Relaxed surfaces of TlHf4B2InNPb (R3m)

Miller indices refer to the conventional cell with roughly a = 3.2 Å, c = 57.1 Å. A slab's termination, or an adsorbate's site, needn't be the most stable one. Unless it was free, the lattice is the bulk crystal's, which may come from another functional.

A (0001) slab (2 B, 4 Hf, 1 In, 1 N, 1 Pb and 1 Tl atoms), relaxed in r2SCAN with the first 3 atoms held:
10
Lattice="3.244 0 0 -1.622 2.8094 0 0 0 30.7411" pbc="T T F"
Hf 0 1.873 13.264
In 1.622 0.936 15.741
Hf 0 1.873 18.199
Tl 0 0 7.382
Hf 0 1.873 9.98
B 0 0 11.629
B 1.622 0.936 11.614
N 0 0 19.43
Hf 1.622 0.936 20.666
Pb 0 1.873 23.319

A (11-20) slab (14 B, 28 Hf, 7 In, 7 N, 7 Pb and 7 Tl atoms), relaxed in r2SCAN:
70
Lattice="5.6188 0 0 1.8729 18.8462 0 0 0 24.732" pbc="T T F"
Pb 5.782 15.515 6.995
Tl 5.86 18.717 7.218
Hf 5.596 2.597 7.564
Hf 5.632 5.601 7.587
In 1.642 8.26 7.606
Hf 5.473 10.853 7.592
Hf 1.957 13.061 7.561
B 1.862 4.058 7.672
B 3.73 4.103 7.666
N 3.724 11.963 7.667
Pb 2.925 15.784 8.627
Tl 2.984 18.823 8.815
In 4.528 8.231 8.962
Hf 2.813 2.444 9.13
Hf 2.775 5.722 9.129
N 6.524 11.967 9.134
Hf 4.658 13.264 9.139
B 0.918 4.091 9.222
B 4.675 4.088 9.221
Hf 2.775 10.712 9.154
Pb 5.742 15.792 10.57
Tl 5.657 18.794 10.645
Hf 5.585 10.738 10.737
Hf 1.856 13.246 10.736
Hf 5.601 2.425 10.77
B 1.855 4.077 10.781
B 3.735 4.097 10.781
Hf 5.603 5.753 10.775
In 1.825 8.245 10.761
N 3.727 11.982 10.773
Hf 2.792 2.407 12.366
B 0.925 4.094 12.366
B 4.662 4.074 12.366
Hf 2.788 5.738 12.366
In 4.64 8.265 12.366
Hf 2.782 10.742 12.366
N 6.545 11.958 12.366
Hf 4.681 13.266 12.366
Pb 2.894 15.745 12.366
Tl 2.832 18.767 12.366
Hf 5.601 2.425 13.962
B 1.855 4.077 13.951
B 3.735 4.097 13.951
Hf 5.603 5.753 13.957
In 1.825 8.245 13.971
Hf 5.585 10.738 13.995
N 3.727 11.982 13.959
Hf 1.856 13.246 13.996
Tl 5.657 18.794 14.087
Pb 5.742 15.792 14.162
B 0.918 4.091 15.51
B 4.675 4.088 15.511
Hf 2.813 2.444 15.602
Hf 2.775 5.722 15.603
Hf 2.775 10.712 15.578
N 6.524 11.967 15.598
Hf 4.658 13.264 15.593
In 4.528 8.231 15.77
Tl 2.984 18.823 15.917
Pb 2.925 15.784 16.105
B 1.862 4.058 17.06
B 3.73 4.103 17.066
Hf 5.632 5.601 17.145
In 1.642 8.26 17.126
Hf 5.473 10.853 17.14
N 3.724 11.963 17.065
Hf 5.596 2.597 17.168
Hf 1.957 13.061 17.171
Tl 5.86 18.717 17.514
Pb 5.782 15.515 17.737

A (01-15) slab (8 B, 16 Hf, 4 In, 4 N, 4 Pb and 4 Tl atoms), relaxed in r2SCAN with the first 16 atoms held:
40
Lattice="3.244 0 0 1.622 19.4191 0 0 0 25.4364" pbc="T T F"
Tl 1.622 17.603 10.975
B 1.622 2.406 11.059
N 1.622 10.418 11.12
Hf 3.244 9.018 11.737
B 3.244 2.196 11.972
In 1.622 6.407 12.053
Hf 1.622 0.37 12.483
Pb 3.244 13.912 12.953
Hf 1.622 11.201 13.244
Hf 1.622 3.552 13.274
Tl 3.244 16.925 13.702
B 3.244 1.729 13.786
N 3.244 9.74 13.846
Hf 1.622 8.341 14.464
B 1.622 1.519 14.699
In 3.244 5.73 14.78
Pb 3.244 15.127 7.119
Hf 1.622 4.779 7.995
Hf 1.621 12.542 7.969
Tl 3.244 18.221 8.137
N 3.244 11.118 8.35
B 3.244 3.199 8.53
Hf 1.622 9.769 9.042
In 3.244 7.158 9.115
B 1.622 2.868 9.302
Hf 3.244 1.053 9.755
Pb 1.622 14.708 10.086
Hf 3.244 4.273 10.643
Hf 3.244 11.93 10.579
Hf 1.622 19.051 15.106
Hf 3.244 10.493 15.936
Hf 3.244 2.866 16.002
Pb 1.622 13.123 15.964
B 1.622 1.051 16.451
N 1.622 9.137 16.652
Tl 1.622 16.17 16.773
Hf 3.244 7.743 17.052
B 3.244 0.703 17.205
In 1.622 5.157 17.425
Hf 3.244 18.595 17.819

A (10-11) slab (8 B, 16 Hf, 4 In, 4 N, 4 Pb and 4 Tl atoms), relaxed in r2SCAN with the first 16 atoms held:
40
Lattice="3.244 0 0 -1.622 18.8694 0 0 0 25.8379" pbc="T T F"
Hf 1.622 10.815 10.915
Hf 1.622 5.886 11.16
Hf 1.622 2.612 11.323
Hf 0 13.34 11.728
In 0 8.407 11.973
B 0 4.289 12.177
N 1.622 12.115 12.726
B 1.622 4.352 13.112
Tl 1.622 0.222 13.317
Pb 0 15.99 13.471
Hf 0 10.954 13.721
Hf 0 6.025 13.966
Hf 0 2.751 14.129
Hf 1.622 13.479 14.534
In 1.622 8.546 14.779
B 1.622 4.428 14.983
Pb 0.001 15.543 7.508
Tl 0 18.77 7.532
B 1.622 4.113 7.748
Hf -0.001 10.727 8.197
Hf 0 2.585 8.411
Hf 0 5.648 8.372
Hf 1.622 13.156 8.911
In 1.622 8.269 9.043
B 1.622 4.148 9.478
N 0 11.995 9.968
Tl 0 0.101 10.429
B 0 4.21 10.354
Pb 1.623 15.845 10.482
N 0.001 12.218 15.575
B 0 4.485 15.833
Tl -0.001 0.327 16.533
Hf 1.622 11.086 16.626
Pb 1.622 16.141 16.581
Hf 1.622 2.95 16.916
Hf 1.622 6.029 16.888
Hf 0.001 13.566 17.327
In 0 8.598 17.512
B 0 4.464 17.562
N 1.623 12.571 18.024

A (0 2 -2 13) slab (16 B, 32 Hf, 8 In, 8 N, 8 Pb and 8 Tl atoms), relaxed in r2SCAN with the first 30 atoms held:
80
Lattice="3.244 0 0 1.622 39.6096 0 0 0 26.0227" pbc="T T F"
N 3.244 10.746 11.171
B 1.622 2.486 11.455
Tl 3.244 17.924 11.521
Hf 3.244 23.985 11.51
Hf 1.622 9.308 11.69
Hf 3.244 0.629 11.839
In 3.244 6.681 11.826
B 1.622 22.131 11.895
Pb 1.622 34.342 11.903
Hf 3.244 31.618 12.007
N 1.622 30.119 12.507
Hf 3.244 3.748 12.847
B 3.244 21.859 12.792
Tl 1.622 37.297 12.857
Hf 3.244 28.681 13.027
B 1.622 1.894 13.232
Pb 1.622 14.106 13.24
Hf 1.622 20.002 13.176
In 1.622 26.054 13.163
Hf 3.244 11.382 13.344
N 1.622 9.883 13.844
B 3.244 1.622 14.128
Tl 1.622 17.061 14.194
Hf 1.622 23.121 14.184
Hf 3.244 8.444 14.364
In 1.622 5.818 14.499
Hf 3.244 39.375 14.513
B 3.244 21.267 14.569
Pb 3.244 33.479 14.577
Hf 1.622 30.755 14.681
Tl 1.621 39.308 7.222
Pb 1.622 15.708 7.501
Hf 3.244 5.333 7.686
B 1.622 3.714 8.103
Hf 3.244 13.078 8.173
N 1.622 11.632 8.457
Tl 1.622 18.713 8.719
B 3.244 3.332 8.848
Hf 1.622 24.66 8.941
Pb 3.243 35.082 8.904
In 1.622 7.635 8.952
Hf 3.244 10.241 9.055
Hf 1.622 1.506 9.225
B 3.244 23.038 9.36
Hf 1.622 32.437 9.484
N 3.244 30.98 9.762
Tl 3.243 38.043 10.042
B 1.622 22.659 10.124
Hf 1.622 4.647 10.28
In 3.243 26.973 10.257
Pb 3.244 15.097 10.435
Hf 1.622 29.589 10.368
Hf 3.244 20.839 10.502
B 3.244 2.758 10.592
Hf 1.622 12.293 10.735
N 3.244 29.261 15.141
B 1.622 20.991 15.442
Hf 1.622 2.913 15.521
Hf 3.244 19.081 15.738
Hf 1.622 27.779 15.667
In 3.244 25.168 15.791
B 3.244 1.1 15.897
Tl 3.243 36.367 15.939
Hf 1.622 10.496 15.977
Pb 3.244 13.113 16.189
B 1.622 0.706 16.644
N 3.244 9.097 16.6
Hf 1.622 7.682 16.908
Hf 3.244 22.239 16.851
In 3.244 5.084 17.104
Hf 1.622 38.739 17.141
Tl 3.245 16.088 17.205
B 1.622 20.405 17.173
Hf 3.244 29.779 17.275
Pb 1.622 32.474 17.507
B 3.244 20.004 17.903
N 1.622 28.384 17.935
Hf 3.244 26.98 18.219
Hf 1.622 18.436 18.406
In 1.622 24.393 18.425

A (02-27) slab (16 B, 32 Hf, 8 In, 8 N, 8 Pb and 8 Tl atoms), relaxed in r2SCAN with the first 33 atoms held:
80
Lattice="3.244 0 0 1.622 38.2581 0 0 0 27.0929" pbc="T T F"
Hf 3.244 4.706 11.326
N 1.622 10.919 11.456
B 1.622 22.149 11.508
Pb 1.622 33.905 11.652
B 1.622 2.924 11.967
Hf 3.244 20.364 12.148
Hf 3.244 31.222 12.136
Hf 3.244 9.568 12.172
Tl 1.622 36.964 12.184
In 1.622 6.986 12.673
Hf 3.244 23.594 12.71
N 1.622 29.808 12.84
B 3.244 2.78 12.892
Pb 3.244 14.535 13.036
B 1.622 21.812 13.351
Hf 1.622 0.995 13.532
Hf 1.622 11.852 13.52
Tl 3.244 17.594 13.568
Hf 3.244 28.456 13.556
Hf 1.622 4.224 14.094
In 1.622 25.874 14.057
N 3.244 10.438 14.224
B 3.244 21.668 14.276
Pb 3.244 33.424 14.42
B 3.244 2.443 14.735
Hf 1.622 9.086 14.94
Hf 1.622 19.883 14.916
Hf 1.622 30.741 14.904
Tl 3.244 36.483 14.952
In 3.244 6.505 15.441
Hf 1.622 23.113 15.478
N 3.244 29.326 15.608
B 1.622 2.298 15.66
Pb 3.244 15.296 7.131
Tl 3.244 18.452 7.853
Hf 1.622 12.79 8.158
B 1.622 22.738 8.278
N 3.244 11.398 8.647
Pb 3.244 34.211 8.64
Hf 1.622 5.018 8.692
B 3.244 22.653 8.781
B 3.244 3.467 9.33
Tl 3.244 37.35 9.316
Hf 1.622 10.103 9.434
Hf 1.622 20.778 9.374
Hf 1.622 31.672 9.52
In 3.244 7.494 9.67
Hf 1.622 24.113 10.048
N 3.244 30.273 9.992
B 1.622 3.199 10.138
Pb 1.621 15.111 10.12
B 3.244 22.286 10.607
Hf 3.244 1.45 10.77
Hf 3.244 12.381 10.804
Tl 1.623 18.069 10.774
Hf 1.622 28.991 10.801
In 3.244 26.443 11.161
Pb 1.621 13.959 16.103
B 3.244 21.346 16.07
Hf 3.244 0.443 16.202
Hf 3.244 11.339 16.255
Hf 1.622 27.915 16.299
Tl 1.622 17.038 16.661
In 3.244 25.34 16.812
Hf 3.244 3.734 16.866
B 1.622 21.205 16.964
N 1.622 10.037 17.062
B 1.622 1.957 17.447
Pb 1.623 32.798 17.539
Hf 3.244 8.675 17.562
Hf 3.244 19.478 17.593
Hf 3.244 30.169 17.64
In 1.622 6.121 18.119
Tl 1.622 35.919 18.063
B 3.244 1.656 18.221
Hf 3.244 22.588 18.163
N 1.622 28.858 18.439
Hf 1.622 0.163 18.925
Hf 3.244 27.487 18.924
In 1.622 24.907 19.517

A (12-32) slab (20 B, 40 Hf, 10 In, 10 N, 10 Pb and 10 Tl atoms), relaxed in r2SCAN with the first 37 atoms held:
100
Lattice="8.5828 0 0 -3.6784 18.8595 0 0 0 25.7658" pbc="T T F"
Tl 4.904 18.663 10.882
B 0 3.935 11.038
Hf -1.839 12.988 11.023
Hf 1.839 2.274 11.329
N 0 11.703 11.329
Hf 1.839 5.55 11.452
Hf 1.839 10.482 11.638
B 3.678 3.892 11.744
Pb 1.839 15.52 11.827
In 3.678 8.013 11.899
Tl 1.839 18.623 11.944
B 5.518 3.896 12.099
Hf 3.678 12.948 12.085
Hf 7.357 2.234 12.391
N 5.518 11.663 12.39
Hf 7.357 5.51 12.514
Hf -1.226 10.442 12.699
B 0.613 3.853 12.806
Pb -1.226 15.48 12.888
In 0.613 7.973 12.96
Tl -1.226 18.583 13.005
Hf 0.613 12.909 13.146
B 2.452 3.856 13.16
Hf 4.291 2.195 13.452
N 2.452 11.624 13.452
Hf 4.291 5.471 13.575
Hf 4.291 10.402 13.76
B 6.131 3.813 13.867
Pb 4.291 15.441 13.949
In 6.131 7.933 14.021
Tl 4.291 18.544 14.066
B -0.613 3.816 14.221
Hf -2.452 12.869 14.207
Hf 1.226 2.155 14.513
N -0.613 11.584 14.513
Hf 1.226 5.431 14.636
Hf 1.226 10.362 14.821
Pb -2.865 15.431 7.182
Tl -2.916 18.634 7.531
B 0.571 4.065 8.011
B 7.514 4.059 7.964
Hf -1.156 13.018 8.04
Hf 2.424 2.504 8.211
N 0.505 11.791 8.267
Pb 2.634 15.492 8.258
Hf 2.485 5.55 8.355
Hf 2.301 10.732 8.524
Tl 2.537 18.664 8.598
B 4.232 3.967 8.667
In 4.076 8.156 8.755
B 6.153 3.997 8.936
Hf 4.356 13.006 8.947
N 6.166 11.772 9.171
Hf 7.996 2.286 9.258
Pb -0.469 15.662 9.342
Hf -0.581 5.668 9.461
In 1.139 8.108 9.62
Hf -0.616 10.542 9.615
Tl -0.526 18.71 9.603
B 1.23 3.974 9.688
B 3.054 3.955 10.044
Hf 1.197 13.09 9.971
Hf 4.896 2.306 10.232
Hf 4.882 5.567 10.337
N 3.044 11.77 10.266
Hf 4.912 10.545 10.5
Pb 4.981 15.604 10.533
B 6.74 3.919 10.695
In 6.653 8.066 10.71
B 3.076 3.78 14.899
In 2.989 7.878 15.085
B 4.919 3.787 15.223
Hf 3.035 12.842 15.305
Pb 1.292 15.468 15.304
Tl 1.271 18.519 15.416
Hf 6.774 2.105 15.585
N 4.894 11.563 15.575
Hf 6.734 5.379 15.714
B 0.002 3.746 15.882
Hf -1.835 10.304 15.887
B 1.804 3.733 16.249
Hf -0.011 12.834 16.206
In -0.125 7.823 16.37
Pb -1.737 15.362 16.476
Hf 3.682 2.18 16.618
Tl -1.631 18.454 16.614
N 1.795 11.583 16.658
Hf 3.696 5.263 16.774
B 5.544 3.659 16.912
Hf 3.598 10.366 16.89
In 5.365 7.832 17.126
B 7.373 3.696 17.277
Hf 5.696 12.626 17.321
Pb 3.848 15.127 17.425
Tl 3.854 18.308 17.44
Hf 0.572 2.139 17.543
N -1.094 11.555 17.571
Hf 0.603 5.194 17.682
Hf 0.571 10.339 17.798
In 2.363 7.777 18.195

A (01-12) slab (8 B, 16 Hf, 4 In, 4 N, 4 Pb and 4 Tl atoms), relaxed in r2SCAN with the first 15 atoms held:
40
Lattice="3.244 0 0 0 18.939 0 0 0 26.5902" pbc="T T F"
B 0 3.363 11.229
Hf 1.622 12.457 11.192
Hf 1.622 1.63 11.998
N 0 11.098 11.998
Hf 1.622 4.892 12.322
Hf 1.622 9.803 12.81
B 0 3.162 13.091
Pb 1.622 14.82 13.309
In 0 7.264 13.499
Tl 1.622 17.91 13.616
B 1.622 3.085 14.025
Hf 0 12.18 13.987
Hf 0 1.352 14.794
N 1.622 10.821 14.793
Hf 0 4.614 15.118
Pb 1.622 15.139 7.372
Tl 1.622 18.34 7.859
B 0 3.715 7.964
B 1.622 3.667 8.471
Hf 0 12.698 8.535
N 1.622 11.345 9.123
Hf 0 1.842 9.202
Hf 0 5.215 9.63
Hf 0 10.129 10.028
B 1.622 3.433 10.32
Pb 0 15.147 10.367
In 1.622 7.618 10.57
Tl 0 18.169 10.789
Hf 0 9.464 15.585
B 1.622 2.895 15.837
In 1.622 6.932 16.286
Pb 0 14.429 16.447
B 0 2.818 16.739
Tl 0 17.569 16.735
Hf 1.622 11.811 16.76
Hf 1.622 1.142 17.491
N 0 10.563 17.649
Hf 1.622 4.284 17.836
Hf 1.622 9.229 18.234
In 0 6.699 19.014

A (02-21) slab (16 B, 32 Hf, 8 In, 8 N, 8 Pb and 8 Tl atoms), relaxed in r2SCAN with the first 34 atoms held:
80
Lattice="3.244 0 0 -1.622 37.704 0 0 0 28.3882" pbc="T T F"
Tl 0 37.577 11.79
B 1.622 4.007 11.893
N 1.622 11.778 12.086
B 1.622 22.831 12.36
In 1.622 26.952 12.463
Hf 1.622 31.89 12.585
Hf 0 2.335 12.788
Hf 0 5.612 12.869
Hf 0 10.546 12.992
Pb 0 15.586 13.117
Tl 0 18.69 13.194
B 0 22.824 13.297
N 0 30.595 13.49
B 1.622 3.944 13.765
In 1.622 8.066 13.867
Hf 1.622 13.003 13.99
Hf 1.622 21.152 14.192
Hf 1.622 24.429 14.273
Hf 1.622 29.363 14.396
Pb 1.622 34.403 14.521
Tl 1.622 37.508 14.598
B 0 3.937 14.701
N 0 11.708 14.894
B 0 22.761 15.169
In 0 26.883 15.271
Hf 0 31.821 15.394
Hf 1.622 2.265 15.596
Hf 1.622 5.543 15.678
Hf 1.622 10.476 15.8
Pb 1.622 15.516 15.926
Tl 1.622 18.621 16.003
B 1.622 22.754 16.105
N 1.622 30.525 16.298
B 0 3.874 16.573
Pb 0 15.584 7.126
Tl 0 18.93 7.416
Hf 1.622 13.226 8.549
B 1.622 4.12 8.615
Pb 1.622 34.25 8.582
Hf 1.622 21.39 8.689
Tl 1.622 37.493 8.851
B 0 4.111 9.123
N 0 11.913 9.223
B 0 22.78 9.708
Hf 0 31.895 9.929
Hf 1.622 2.341 9.986
Pb 1.621 15.761 10.141
Hf 1.622 5.744 10.164
Hf 1.622 10.739 10.186
Tl 1.623 18.778 10.269
B 1.622 22.939 10.5
N 1.622 30.585 10.624
In 0 8.237 10.882
B 0 4.013 10.981
Hf 0 13.155 11.247
Hf 0 21.169 11.452
Hf 0 24.477 11.545
Hf 0 29.442 11.621
Pb 0.001 34.513 11.554
In 0 7.976 16.663
Hf 0 12.917 16.749
Hf 0 21.105 16.937
Hf 0 24.391 17.003
Hf 0 29.218 17.18
B 1.622 3.876 17.451
Pb 0 34.234 17.682
Tl 0 37.393 17.745
N 1.622 11.76 17.753
B 1.622 22.665 17.932
In 1.622 26.736 18.073
Hf 1.622 31.64 18.192
Hf 0 2.245 18.318
Hf 0 5.447 18.414
Hf 0 10.454 18.438
B 0 22.81 18.751
N 0 30.452 19.162
In 1.622 7.969 19.389
Hf 1.622 24.156 19.79
Hf 1.621 29.16 19.842
In 0 26.687 20.794

A (0 2 -2 19) slab (18 B, 36 Hf, 9 In, 9 N, 9 Pb and 9 Tl atoms), relaxed in r2SCAN with the first 45 atoms held:
90
Lattice="3.244 0 0 1.622 41.6809 0 0 0 29.3059" pbc="T T F"
B 1.622 19.573 11.806
Hf 3.244 17.682 11.949
Hf 3.244 0.406 12.078
B 3.244 40.199 12.222
Hf 1.622 29.352 12.28
Pb 3.244 32.068 12.526
Tl 3.244 14.635 12.581
N 3.244 27.802 12.583
In 3.244 23.687 12.712
Hf 1.622 26.309 12.914
B 1.622 39.814 13.076
Hf 3.244 37.923 13.219
Hf 3.244 20.647 13.348
B 1.622 18.759 13.492
Hf 3.244 7.912 13.55
Pb 1.622 10.628 13.796
N 1.622 6.362 13.854
Tl 3.244 34.876 13.851
In 1.622 2.246 13.982
Hf 3.244 4.869 14.184
B 3.244 18.374 14.346
Hf 1.622 16.483 14.489
Hf 3.244 40.888 14.618
Hf 3.244 28.153 14.82
B 1.622 39 14.763
Tl 1.622 13.436 15.122
N 1.622 26.603 15.124
Pb 1.622 30.868 15.066
In 1.622 22.487 15.252
Hf 3.244 25.109 15.455
B 3.244 38.615 15.616
Hf 1.622 36.724 15.759
Hf 1.622 19.448 15.889
B 3.244 17.559 16.033
Hf 1.622 6.713 16.091
Pb 3.244 9.428 16.337
N 3.244 5.163 16.394
Tl 1.622 33.676 16.392
In 3.244 1.047 16.523
Hf 1.622 3.669 16.725
B 1.622 17.175 16.887
Hf 3.244 15.284 17.03
Hf 1.622 39.688 17.159
B 3.244 37.8 17.303
Hf 1.622 26.954 17.361
Tl 3.244 17.274 7.529
B 3.244 0.39 8.239
Hf 3.244 40.45 8.205
Tl 3.244 37.387 8.251
Hf 1.622 19.155 9.37
Hf 1.622 1.502 9.519
B 3.244 20.805 9.536
B 1.622 41.346 9.814
Tl 1.622 15.882 9.899
B 3.244 40.977 10.602
Hf 1.622 39.093 10.712
Hf 1.622 21.821 10.831
Pb 3.244 11.779 10.964
B 3.244 19.949 11.041
Tl 1.622 36.021 10.982
Hf 1.622 9.051 11.137
N 3.244 7.569 11.23
In 3.244 3.527 11.296
Hf 1.622 6.113 11.667
N 3.244 25.398 17.646
In 3.244 21.187 17.789
Hf 1.622 23.849 17.945
Pb 3.244 29.697 17.902
Tl 3.244 12.166 18.042
B 1.622 37.46 18.085
B 1.622 16.331 18.359
Hf 3.244 35.589 18.357
Hf 3.244 18.051 18.504
Hf 3.244 5.465 18.621
N 1.622 3.937 18.922
In 3.244 41.445 19.041
Pb 1.622 8.201 19.14
Hf 3.244 2.407 19.225
B 1.622 36.636 19.604
Hf 3.244 38.341 19.749
Hf 3.244 25.586 19.819
In 1.622 20.068 20.322
N 1.622 24.121 20.271
Hf 3.244 22.682 20.384
Pb 1.622 28.2 20.438
Hf 1.622 4.129 21.096
N 3.244 2.655 21.553
In 1.622 40.304 21.6
Hf 1.622 1.224 21.662
Pb 3.244 6.744 21.73

A (21-31) slab (20 B, 40 Hf, 10 In, 10 N, 10 Pb and 10 Tl atoms), relaxed in r2SCAN with the first 38 atoms held:
100
Lattice="8.5828 0 0 1.8392 18.8495 0 0 0 25.4706" pbc="T T F"
Tl 6.131 0.043 10.763
Pb 7.97 15.788 10.821
Hf 7.97 10.746 10.916
Hf 7.97 5.812 11.008
Hf 7.97 2.535 11.07
Hf 9.809 13.234 11.223
In 1.226 8.296 11.316
B 1.226 4.174 11.393
N 3.065 11.969 11.601
B 3.065 4.197 11.747
Tl 3.065 0.063 11.824
Pb 4.904 15.808 11.883
Hf 4.904 10.766 11.977
Hf 4.904 2.555 12.131
Hf 4.904 5.832 12.07
Hf 6.744 13.254 12.285
In 6.744 8.316 12.377
B 6.744 4.194 12.455
N 8.583 11.989 12.662
B 8.583 4.217 12.808
Tl 8.583 0.083 12.886
Pb 1.839 15.828 12.944
Hf 1.839 10.786 13.039
Hf 1.839 5.852 13.132
Hf 1.839 2.575 13.193
Hf 3.678 13.274 13.346
In 3.678 8.336 13.439
B 3.678 4.213 13.516
N 5.518 12.009 13.724
Tl 5.518 0.103 13.948
B 5.518 4.237 13.87
Pb 7.357 15.848 14.006
Hf 7.357 10.806 14.101
Hf 7.357 5.872 14.193
Hf 7.357 2.595 14.255
Hf 9.196 13.294 14.408
In 9.196 8.356 14.501
B 0.613 4.233 14.578
Pb 8.753 15.495 7.284
Tl 8.749 18.727 7.472
B 6.927 4.135 7.687
Hf 8.527 10.77 7.845
Hf 8.593 2.604 7.931
Hf 8.643 5.645 7.911
Hf 1.918 13.008 8.107
In 1.614 8.259 8.22
B 1.843 4.091 8.385
Pb 5.684 15.675 8.43
Tl 5.629 18.832 8.469
N 3.673 11.943 8.561
B 3.619 4.12 8.71
Hf 5.485 10.871 8.81
Hf 5.539 2.588 8.87
Hf 5.529 5.636 8.858
In 7.198 8.268 8.969
Hf 7.422 13.208 9.153
B 7.417 4.135 9.371
Pb 2.505 15.72 9.44
N 9.227 11.913 9.531
Tl 2.564 18.834 9.533
B 0.641 4.146 9.718
Hf 2.474 10.704 9.863
Hf 2.48 2.492 10.02
Hf 2.469 5.791 9.963
In 4.329 8.288 10.047
Hf 4.266 13.273 10.167
B 4.283 4.137 10.382
N 6.12 11.992 10.56
B 6.13 4.175 10.699
N 2.451 12.017 14.835
B 2.457 4.258 14.884
Hf 4.293 10.806 15.146
Tl 2.481 0.11 15.337
Hf 4.286 2.578 15.279
Hf 4.256 5.875 15.259
Hf 6.116 13.375 15.428
Pb 4.353 15.905 15.422
B 6.105 4.248 15.547
In 6.022 8.37 15.677
N 7.955 12.045 15.845
B 7.911 4.262 15.899
Hf 1.204 10.851 16.307
Tl 8.121 0.118 16.4
Hf 1.214 2.737 16.399
Hf 1.216 5.787 16.406
Pb 9.868 15.855 16.505
B 3.131 4.213 16.552
In 2.966 8.364 16.577
Hf 3.111 13.218 16.565
N 4.919 12.11 16.742
B 4.897 4.261 16.882
Hf 6.606 11.028 17.218
Tl 5.055 0.053 17.305
Hf 6.748 5.778 17.342
Hf 6.673 2.749 17.356
Hf 8.575 13.311 17.509
B 8.399 4.216 17.578
In 8.398 8.396 17.558
Pb 6.799 15.797 17.598
N 1.71 12.293 17.696
